Relaxed structures from a DFT study of Ba on Zr's site in ZrO2 (P21/c)

They can include metastable forms and reference structures, such as a clean host or a free molecule. Learned potentials proposed many of the starting structures, and made any amorphous part.

A periodic cell (BaO96Zr47, charge -2), relaxed in HSE06:
144
Lattice="-4.2653 -10.3944 -5.2491 4.2653 -10.3944 5.2491 -11.1837 5.1972 5.2491" pbc="T T T"
Zr -3.329 -10.177 -3.685
O -4.96 -9.078 -2.681
O -4.492 -6.557 -2.515
O -4.498 -11.732 -2.444
O -2.619 -14.705 -1.824
O -7.778 -9.516 -1.833
O -2.598 -9.509 -1.819
O -2.676 -4.42 -1.793
Zr -6.05 -10.615 -1.521
Zr -6.054 -5.42 -1.539
Zr -3.821 -13.213 -1.095
Zr -8.959 -8.016 -1.099
Zr -3.835 -8.028 -1.093
O -2.063 -17.345 -0.812
O -7.248 -12.117 -0.817
O -2.129 -12.095 -0.792
O -12.376 -6.917 -0.804
O -7.24 -6.928 -0.815
O -2.105 -6.944 -0.815
O -2.099 -2.046 -0.756
O -5.396 -14.319 -0.12
O -0.25 -14.298 -0.126
O -10.522 -9.135 -0.121
O -5.421 -9.144 -0.102
O -0.224 -9.137 -0.138
O -5.427 -3.957 -0.11
O -0.216 -3.984 -0.097
O -10.484 -3.935 -0.119
O -0.011 -19.299 0.132
O -4.937 -11.66 0.141
O -10.057 -6.462 0.123
O -4.926 -6.473 0.099
O -3.073 -13.883 0.804
O -8.213 -8.666 0.808
O -3.12 -8.674 0.79
O -13.169 -3.569 0.789
O -8.207 -3.448 0.827
O -3.135 -3.508 0.901
Zr -1.308 -17.966 1.116
Zr -6.5 -12.777 1.097
Zr -1.353 -12.787 1.093
Zr -11.635 -7.587 1.088
Zr -6.494 -7.584 1.091
Zr -1.382 -7.575 1.093
Zr -11.594 -2.383 1.118
Zr -6.486 -2.364 1.093
Zr -1.355 -2.426 1.11
Zr -4.264 -15.364 1.54
Zr 0.912 -15.364 1.527
Zr -9.401 -10.176 1.538
Zr -4.263 -10.186 1.538
Zr 0.853 -10.177 1.454
Zr -9.387 -4.978 1.528
Zr -4.29 -5.001 1.532
Zr 0.91 -4.987 1.52
Zr -4.24 0.226 1.513
O -2.554 -16.463 1.819
O -7.683 -11.274 1.822
O -2.575 -11.305 1.827
O -2.557 -6.083 1.832
O -7.656 -6.045 1.782
O -7.678 -0.855 1.813
O -2.519 -0.868 1.791
O -12.801 -6.107 1.855
O -0.949 -9.051 2.427
O -0.694 -14.285 2.492
O -5.817 -14.243 2.511
O -5.84 -9.058 2.511
O -10.964 -9.035 2.511
O -10.938 -3.861 2.521
O -5.834 -3.856 2.505
O -0.679 -3.884 2.516
O -5.824 1.343 2.506
O -0.24 -11.762 2.708
O -5.361 -6.553 2.722
O -10.474 -6.526 2.738
O -0.223 -6.521 2.742
O -5.36 -1.33 2.732
O -5.347 -16.931 2.757
O -5.372 -11.729 2.754
O -10.487 -11.64 2.771
O -10.49 -1.334 2.757
O 1.216 -9.479 3.316
O -8.612 -14.715 3.438
O -3.506 -14.71 3.441
O -8.643 -9.523 3.421
O -8.645 -4.332 3.443
O -8.649 0.902 3.419
O -3.546 -9.55 3.452
O -3.534 -4.353 3.459
Zr -6.923 -15.806 3.735
Zr -12.073 -10.602 3.736
Zr -6.912 -10.59 3.725
Zr -1.764 -10.588 3.692
Zr -12.068 -5.436 3.717
Zr -6.925 -5.42 3.715
Zr -1.806 -5.406 3.724
Zr -12.091 -0.231 3.726
Zr -6.935 -0.202 3.707
Zr -9.828 -8.015 4.144
Zr -4.696 -8.013 4.15
Zr -4.7 -2.823 4.144
Zr -9.758 -13.172 4.172
Zr -4.677 -13.192 4.159
Zr 0.437 -13.247 4.176
Zr 0.398 -7.955 4.165
Zr -9.827 -2.814 4.162
Zr -9.872 2.407 4.152
O -8.068 -6.99 4.347
O -2.96 -12.111 4.446
O -2.968 -6.937 4.437
O -8.114 -1.702 4.424
O -8.083 -12.084 4.464
O -6.258 -9.128 5.139
O -6.263 -3.93 5.102
O -1.132 -9.114 5.151
O -11 -6.481 5.319
O -5.788 -6.437 5.306
O -10.94 -11.579 5.366
O -5.77 -11.641 5.374
O -0.641 -11.647 5.354
O -0.687 -6.428 5.387
O -10.954 -1.287 5.371
O -5.79 -1.255 5.361
O -10.83 3.814 5.551
O -9.083 -8.707 6.033
O 1.247 -8.701 6.025
O -3.923 -3.48 6.028
O -9.042 1.664 6.036
O -3.955 -8.653 6.062
O -9.076 -3.455 6.057
Zr -7.365 -7.547 6.332
Zr -7.349 -2.351 6.337
Zr -2.239 -7.573 6.359
Zr -5.147 -10.153 6.792
O -8.658 -6.104 6.789
Zr -5.122 -4.983 6.767
O -8.562 -11.303 7.073
O -3.362 -6.035 7.054
O -8.558 -0.884 7.083
O -6.49 -3.672 7.671
O -6.755 -9.089 7.772
O -6.081 -6.636 7.849
Ba -7.895 -5.259 9.058

A periodic cell (BaO96Zr47, charge -2), relaxed in DD-r2SCAN (20.6% exact exchange):
144
Lattice="-4.2734 -10.3983 -5.2344 4.2734 -10.3983 5.2344 -11.1317 5.1992 5.2344" pbc="T T T"
Zr -3.33 -10.185 -3.676
O -4.962 -9.077 -2.671
O -4.479 -6.564 -2.519
O -4.484 -11.737 -2.449
O -2.641 -14.751 -1.784
O -7.779 -9.549 -1.806
O -2.617 -9.542 -1.788
O -2.698 -4.457 -1.763
Zr -6.035 -10.613 -1.52
Zr -6.036 -5.414 -1.538
Zr -3.815 -13.211 -1.094
Zr -8.934 -8.013 -1.096
Zr -3.826 -8.024 -1.093
O -2.022 -17.425 -0.868
O -7.205 -12.15 -0.844
O -2.101 -12.134 -0.821
O -7.199 -6.957 -0.84
O -2.076 -6.975 -0.845
O -12.32 -6.945 -0.824
O -2.06 -2.087 -0.794
O -5.387 -14.331 -0.115
O -0.252 -14.31 -0.12
O -10.495 -9.14 -0.112
O -5.409 -9.15 -0.098
O -0.228 -9.144 -0.129
O -5.412 -3.959 -0.107
O -0.216 -3.987 -0.088
O -10.455 -3.936 -0.112
O -0.006 -19.309 0.139
O -4.91 -11.662 0.13
O -10.015 -6.459 0.115
O -4.901 -6.469 0.091
O -3.086 -13.854 0.827
O -8.201 -8.639 0.828
O -3.127 -8.64 0.81
O -13.139 -3.539 0.815
O -8.193 -3.423 0.846
O -3.145 -3.461 0.924
Zr -1.301 -17.982 1.111
Zr -6.471 -12.785 1.093
Zr -1.344 -12.803 1.087
Zr -11.592 -7.594 1.087
Zr -6.465 -7.589 1.089
Zr -1.371 -7.573 1.081
Zr -11.545 -2.386 1.115
Zr -6.457 -2.368 1.088
Zr -1.343 -2.428 1.1
Zr -4.246 -15.377 1.531
Zr 0.916 -15.378 1.522
Zr -9.365 -10.183 1.533
Zr -4.238 -10.192 1.531
Zr 0.85 -10.194 1.46
Zr -9.35 -4.983 1.525
Zr -4.269 -5.001 1.525
Zr 0.916 -4.992 1.517
Zr -4.223 0.223 1.505
O -2.479 -0.833 1.749
O -2.512 -16.434 1.775
O -2.533 -11.273 1.79
O -7.629 -11.248 1.791
O -12.732 -6.078 1.825
O -7.605 -6.02 1.757
O -2.517 -6.046 1.795
O -7.627 -0.83 1.788
O -0.941 -9.028 2.422
O -0.686 -14.295 2.49
O -5.794 -14.244 2.51
O -5.814 -9.056 2.51
O -10.928 -9.038 2.513
O -10.898 -3.86 2.522
O -5.813 -3.854 2.504
O -0.671 -3.876 2.513
O -5.803 1.347 2.509
O -5.309 -16.938 2.74
O -0.232 -11.79 2.682
O -5.333 -11.734 2.738
O -5.323 -6.554 2.708
O -10.422 -6.532 2.725
O -0.199 -6.524 2.724
O -10.436 -1.338 2.745
O -5.323 -1.331 2.716
O -10.434 -11.647 2.755
O -8.619 -9.553 3.435
O 1.119 -9.612 3.396
O -8.625 0.877 3.435
O -8.589 -14.745 3.453
O -3.498 -14.744 3.451
O -3.53 -9.576 3.462
O -8.624 -4.361 3.467
O -3.527 -4.38 3.47
Zr -6.883 -15.805 3.724
Zr -12.021 -10.606 3.723
Zr -6.871 -10.588 3.715
Zr -1.728 -10.584 3.681
Zr -12.014 -5.432 3.706
Zr -6.888 -5.417 3.709
Zr -1.781 -5.403 3.711
Zr -12.037 -0.222 3.713
Zr -6.898 -0.198 3.699
Zr -4.642 -13.191 4.145
Zr -9.781 -8.013 4.134
Zr -4.662 -8.011 4.136
Zr 0.41 -7.966 4.141
Zr -4.667 -2.818 4.131
Zr -9.827 2.42 4.141
Zr -9.712 -13.17 4.161
Zr 0.458 -13.244 4.157
Zr -9.784 -2.81 4.158
O -8.005 -7.02 4.314
O -8.014 -12.116 4.426
O -2.91 -12.138 4.408
O -2.922 -6.961 4.401
O -8.052 -1.736 4.394
O -6.224 -9.131 5.132
O -1.128 -9.116 5.147
O -6.231 -3.933 5.097
O -10.881 -11.585 5.341
O -0.606 -11.647 5.329
O -10.938 -6.48 5.301
O -5.741 -6.437 5.288
O -10.892 -1.28 5.346
O -5.741 -1.252 5.339
O -5.717 -11.64 5.352
O -0.648 -6.435 5.358
O -10.77 3.825 5.52
O -9.051 -8.678 6.044
O 1.239 -8.664 6.036
O -3.902 -3.453 6.031
O -9.01 1.698 6.049
O -3.935 -8.629 6.067
O -9.058 -3.42 6.102
Zr -7.315 -7.552 6.318
Zr -2.203 -7.581 6.341
Zr -7.298 -2.355 6.324
O -8.582 -6.067 6.74
Zr -5.101 -10.16 6.774
Zr -5.079 -4.989 6.751
O -8.483 -11.273 7.026
O -3.305 -6.011 7.014
O -8.476 -0.843 7.033
O -6.44 -3.669 7.657
O -6.707 -9.086 7.756
O -6.032 -6.634 7.828
Ba -7.855 -5.238 9.038

A periodic cell (BaO96Zr47, charge -2), relaxed in r2SCAN:
144
Lattice="-4.2817 -10.4501 -5.2588 4.2817 -10.4501 5.2588 -11.1779 5.2251 5.2588" pbc="T T T"
Zr -3.338 -10.233 -3.695
O -4.981 -9.122 -2.686
O -4.494 -11.796 -2.461
O -4.488 -6.598 -2.529
O -2.648 -14.828 -1.788
O -7.805 -9.599 -1.811
O -2.624 -9.594 -1.791
O -2.704 -4.48 -1.768
Zr -6.053 -10.67 -1.525
Zr -6.053 -5.446 -1.544
Zr -3.829 -13.281 -1.101
Zr -8.966 -8.058 -1.103
Zr -3.84 -8.069 -1.1
O -2.03 -17.515 -0.876
O -7.23 -12.213 -0.852
O -2.082 -7.013 -0.854
O -2.107 -12.198 -0.83
O -12.363 -6.983 -0.832
O -7.224 -6.994 -0.848
O -2.066 -2.097 -0.799
O -5.409 -14.403 -0.116
O -0.257 -14.382 -0.122
O -10.536 -9.187 -0.113
O -5.432 -9.196 -0.099
O -0.233 -9.19 -0.13
O -10.496 -3.956 -0.113
O -5.435 -3.979 -0.108
O -0.221 -4.007 -0.09
O -0.009 -19.405 0.137
O -4.924 -11.719 0.131
O -10.047 -6.49 0.117
O -4.915 -6.5 0.092
O -3.099 -13.92 0.835
O -8.231 -8.679 0.837
O -3.14 -8.679 0.817
O -13.187 -3.553 0.824
O -3.157 -3.476 0.933
O -8.223 -3.438 0.854
Zr -1.306 -18.068 1.118
Zr -1.348 -12.863 1.094
Zr -6.493 -12.844 1.1
Zr -11.632 -7.627 1.094
Zr -6.488 -7.623 1.095
Zr -1.376 -7.606 1.088
Zr -11.586 -2.393 1.123
Zr -6.479 -2.375 1.095
Zr -1.348 -2.436 1.108
Zr -4.265 -15.449 1.536
Zr 0.916 -15.449 1.527
Zr -9.402 -10.23 1.538
Zr -4.257 -10.239 1.536
Zr 0.85 -10.241 1.464
Zr -9.387 -5.004 1.53
Zr -4.289 -5.022 1.529
Zr 0.915 -5.012 1.522
Zr -4.242 0.228 1.511
O -2.523 -16.513 1.779
O -7.658 -11.302 1.795
O -2.543 -11.325 1.792
O -12.778 -6.104 1.828
O -2.529 -6.073 1.8
O -7.635 -6.048 1.762
O -7.656 -0.832 1.793
O -2.49 -0.835 1.754
O -0.951 -9.069 2.436
O -0.694 -14.366 2.5
O -5.821 -14.314 2.521
O -10.973 -9.083 2.524
O -5.841 -9.1 2.521
O -10.943 -3.878 2.534
O -5.84 -3.872 2.515
O -0.68 -3.895 2.524
O -5.83 1.354 2.52
O -0.233 -11.85 2.696
O -10.459 -6.565 2.739
O -5.342 -6.587 2.721
O -0.2 -6.555 2.737
O -5.342 -1.338 2.73
O -5.328 -17.024 2.753
O -5.351 -11.793 2.751
O -10.472 -11.707 2.769
O -10.473 -1.345 2.759
O 1.119 -9.664 3.415
O -8.626 -14.823 3.474
O -3.515 -14.82 3.471
O -8.653 -9.603 3.455
O -3.546 -9.626 3.482
O -8.658 -4.385 3.487
O -3.544 -4.404 3.49
O -8.66 0.879 3.456
Zr -6.91 -15.888 3.744
Zr -12.068 -10.663 3.743
Zr -6.896 -10.644 3.734
Zr -1.736 -10.641 3.7
Zr -12.06 -5.463 3.726
Zr -6.915 -5.448 3.727
Zr -1.791 -5.433 3.731
Zr -12.083 -0.227 3.733
Zr -6.925 -0.203 3.719
Zr -4.691 -2.837 4.148
Zr -4.665 -13.261 4.162
Zr 0.453 -13.314 4.175
Zr -9.752 -13.238 4.178
Zr -9.823 -8.058 4.151
Zr -4.684 -8.056 4.153
Zr 0.402 -8.009 4.157
Zr -9.826 -2.828 4.175
Zr -9.869 2.428 4.159
O -8.04 -7.055 4.331
O -8.047 -12.179 4.442
O -2.926 -12.2 4.424
O -2.938 -6.998 4.417
O -8.087 -1.748 4.411
O -6.262 -3.954 5.12
O -6.256 -9.177 5.155
O -1.143 -9.162 5.171
O -10.98 -6.513 5.328
O -5.764 -6.469 5.314
O -5.74 -11.696 5.377
O -0.612 -11.704 5.354
O -10.924 -11.642 5.368
O -0.655 -6.467 5.384
O -10.933 -1.286 5.372
O -5.765 -1.258 5.365
O -10.812 3.846 5.546
O -9.091 -8.718 6.075
O -3.957 -8.67 6.099
O 1.234 -8.705 6.068
O -3.923 -3.468 6.064
O -9.096 -3.437 6.135
O -9.05 1.71 6.083
Zr -7.347 -7.586 6.348
Zr -2.217 -7.614 6.373
Zr -7.331 -2.362 6.355
Zr -5.13 -10.206 6.804
O -8.621 -6.095 6.77
Zr -5.107 -5.01 6.778
O -3.327 -6.039 7.042
O -8.522 -11.326 7.055
O -8.516 -0.845 7.062
O -6.477 -3.688 7.692
O -6.744 -9.13 7.792
O -6.061 -6.667 7.866
Ba -7.891 -5.267 9.078
